Relaxed surfaces of PaSr2N3 (Fddd)

Miller indices refer to the conventional cell with roughly a = 7.3 Å, b = 10.3 Å, c = 21.9 Å. A slab's termination, or an adsorbate's site, needn't be the most stable one. Unless it was free, the lattice is the bulk crystal's, which may come from another functional.

A (010) slab (24 N, 8 Pa and 16 Sr atoms), relaxed in r2SCAN+rVV10:
48
Lattice="7.3165 0 0 -3.6582 10.88 0 0 0 23.7189" pbc="T T F"
Sr 0.891 2.683 7.923
Sr 4.596 2.757 7.923
Sr 0.958 6.358 7.939
Sr 0.871 9.962 7.939
N 2.447 0.595 8.021
N 3.04 4.845 8.021
Pa 4.6 6.36 8.075
N -1.283 8.137 8.067
N 3.112 8.183 8.067
Pa -2.771 9.96 8.075
N 6.51 0.703 8.29
N -1.023 4.737 8.29
N 4.736 6.185 10.308
N -2.907 10.134 10.308
N 0.577 2.724 10.495
N 4.91 2.716 10.495
Sr 2.729 0.947 10.554
Pa 6.375 0.902 10.554
Pa -0.887 4.538 10.554
Sr 2.758 4.493 10.554
Sr 2.725 8.118 10.601
Sr -0.896 8.202 10.601
N 0.774 6.161 10.819
N 1.055 10.159 10.819
N 6.262 0.721 12.9
N -0.774 4.719 12.9
Sr 0.896 2.678 13.118
Sr 4.591 2.762 13.118
Pa 0.887 6.342 13.165
Sr 4.558 6.387 13.165
N -0.577 8.156 13.223
N 2.406 8.164 13.223
Sr -2.729 9.933 13.165
Pa 0.942 9.978 13.165
N 2.907 0.745 13.411
N 2.58 4.695 13.411
N 1.023 6.143 15.429
N 0.806 10.177 15.429
Pa 2.771 0.92 15.644
Pa 2.717 4.52 15.644
N 1.283 2.743 15.652
N 4.204 2.697 15.652
N 4.276 6.035 15.698
N -2.447 10.285 15.698
Sr 6.445 0.918 15.78
Sr -0.958 4.522 15.78
Sr 2.721 8.123 15.796
Sr -0.891 8.197 15.796

A (103) slab (48 N, 16 Pa and 32 Sr atoms), relaxed in r2SCAN+rVV10:
96
Lattice="10.3327 0 0 0 15.4538 0 0 0 23.7306" pbc="T T F"
Sr 6.487 1.302 7.938
Sr 6.478 6.427 7.917
Sr 1.297 6.487 7.945
Sr 9.012 9.029 7.938
Sr 3.869 14.214 7.945
Sr 9.021 14.154 7.917
N 6.875 3.828 8.002
Sr 3.836 3.865 7.957
N 3.913 6.818 8.049
Sr 1.331 11.592 7.957
N 8.624 11.555 8.002
N 1.253 14.545 8.049
Pa 1.27 1.29 8.105
N 9.301 1.572 8.12
N 1.065 3.583 8.054
Pa 9.057 3.859 8.089
Pa 3.896 9.016 8.105
N 6.199 9.299 8.12
N 4.101 11.31 8.054
Pa 6.442 11.586 8.089
N 3.631 1.371 8.304
N 9.046 6.191 8.317
N 1.535 9.098 8.304
N 6.453 13.918 8.317
N 1.503 1.275 10.322
N 9.069 4.063 10.32
N 3.663 9.002 10.322
N 6.43 11.79 10.32
N 6.232 1.041 10.479
N 9.267 8.768 10.479
Pa 3.898 1.288 10.564
Sr 9.027 1.295 10.621
Sr 6.463 3.848 10.551
Sr 1.312 3.904 10.62
Sr 3.888 6.408 10.561
Pa 9.034 6.458 10.572
N 1.053 6.713 10.568
Pa 1.269 9.015 10.564
Sr 6.472 9.021 10.621
Sr 3.855 11.631 10.62
Sr 9.036 11.575 10.551
Sr 1.279 14.134 10.561
Pa 6.465 14.184 10.572
N 4.114 14.439 10.568
N 3.883 3.609 10.782
N 6.701 6.481 10.836
N 1.283 11.336 10.782
N 8.798 14.208 10.836
N 3.883 1.52 12.949
N 8.798 6.375 12.895
N 1.283 9.247 12.949
N 6.701 14.102 12.895
Sr 1.312 1.225 13.111
Sr 9.027 3.834 13.109
Sr 3.855 8.952 13.111
Sr 6.472 11.561 13.109
Sr 6.463 1.281 13.179
Pa 3.898 3.841 13.166
N 4.114 6.143 13.163
Sr 1.279 6.448 13.17
Pa 6.465 6.398 13.159
Sr 9.036 9.008 13.179
Pa 1.269 11.567 13.166
N 1.053 13.87 13.163
Pa 9.034 14.125 13.159
Sr 3.888 14.175 13.17
N 6.232 4.088 13.252
N 9.267 11.815 13.252
N 9.069 1.066 13.411
N 1.503 3.854 13.409
N 6.43 8.793 13.411
N 3.663 11.581 13.409
N 3.631 3.757 15.426
N 6.453 6.664 15.413
N 1.535 11.484 15.426
N 9.046 14.391 15.413
Pa 9.057 1.27 15.642
N 9.301 3.557 15.61
Pa 1.27 3.839 15.626
Pa 6.442 8.997 15.642
N 6.199 11.283 15.61
Pa 3.896 11.566 15.626
N 6.875 1.301 15.729
N 1.065 1.546 15.677
N 1.253 6.038 15.682
N 8.624 9.027 15.729
N 4.101 9.273 15.677
N 3.913 13.765 15.682
Sr 3.836 1.264 15.774
Sr 6.487 3.827 15.793
Sr 3.869 6.368 15.786
Sr 9.021 6.428 15.814
Sr 1.331 8.991 15.774
Sr 9.012 11.553 15.793
Sr 1.297 14.095 15.786
Sr 6.478 14.155 15.814

A (102) slab (48 N, 16 Pa and 32 Sr atoms), relaxed in r2SCAN+rVV10:
96
Lattice="10.3327 0 0 5.1664 13.1112 0 0 0 27.173" pbc="T T F"
Sr 6.252 7.405 7.685
Pa 11.709 7.393 7.816
N 9.678 7.494 7.775
N 3.607 7.529 8.056
Sr 9.052 5.082 8.181
Sr 3.884 4.996 8.304
N 11.675 5.277 8.331
N 6.467 5.044 8.61
N 8.636 2.586 8.822
Sr 1.277 2.659 8.762
N 4.15 2.396 8.935
Pa 6.478 2.647 8.9
Sr 9.042 0.132 9.259
Pa 3.887 0.204 9.426
N 6.229 0.446 9.386
N 1.519 0.306 9.614
Sr 6.468 10.842 9.745
Sr 11.631 10.851 9.696
N 9.083 11.199 9.8
N 11.86 8.171 9.922
Sr 9.055 8.31 10.044
N 6.247 8.048 10.062
N 14.191 10.609 10.143
Pa 3.891 8.256 10.211
Pa 6.486 5.728 10.796
Sr 11.6 5.66 10.826
N 4.172 5.982 10.793
N 6.447 3.343 11.023
N 8.785 5.836 11.03
Sr 9.044 3.161 11.322
Sr 3.865 3.226 11.399
N 3.669 0.624 11.62
N 1.294 3.004 11.589
N 9.263 0.412 11.827
Pa 1.27 0.676 11.838
Sr 6.481 0.691 11.905
Sr 9.052 11.238 12.327
Pa 14.199 11.254 12.307
N 6.214 11.487 12.254
N 3.879 8.862 12.483
N 11.866 11.333 12.544
Sr 11.604 8.739 12.738
Sr 6.49 8.774 12.751
N 6.689 6.128 13.056
N 9.051 8.539 13.116
Pa 9.052 6.215 13.298
Sr 3.879 6.254 13.321
N 11.39 5.938 13.352
N 9.276 3.953 13.821
Sr 6.454 3.638 13.852
Pa 11.613 3.676 13.875
N 1.282 1.352 14.057
N 3.644 3.763 14.117
Sr 3.843 1.117 14.422
Sr 9.061 1.152 14.435
N 13.966 11.669 14.629
N 6.454 1.029 14.69
Sr 6.448 11.764 14.846
N 9.285 11.516 14.919
Pa 11.632 11.748 14.866
Sr 3.851 9.2 15.268
Pa 9.063 9.215 15.335
N 11.402 9.48 15.346
N 9.039 6.888 15.584
N 6.664 9.268 15.553
Sr 6.467 6.665 15.774
Sr 11.622 6.73 15.851
N 11.88 4.055 16.143
N 3.886 6.548 16.15
Sr 9.065 4.231 16.347
N 6.16 3.909 16.38
Pa 3.847 4.163 16.377
Pa 6.442 1.635 16.962
N 11.641 12.393 17.03
Sr 1.278 1.581 17.129
N 4.086 1.844 17.111
N 8.805 1.72 17.251
N 6.416 11.803 17.373
Sr 9.031 12.161 17.428
Sr 14.201 12.151 17.477
N 8.813 9.585 17.559
Pa 6.445 9.688 17.747
N 4.103 9.446 17.787
Sr 11.624 9.759 17.914
N 6.183 7.495 18.238
Pa 3.855 7.244 18.273
Sr 9.056 7.232 18.411
N 12.03 7.305 18.351
N 3.866 4.848 18.563
N 8.99 4.614 18.842
Sr 6.449 4.895 18.869
Sr 11.614 4.809 18.992
N 6.725 2.362 19.117
N 10.987 2.397 19.398
Pa 8.956 2.498 19.357
Sr 4.081 2.487 19.488
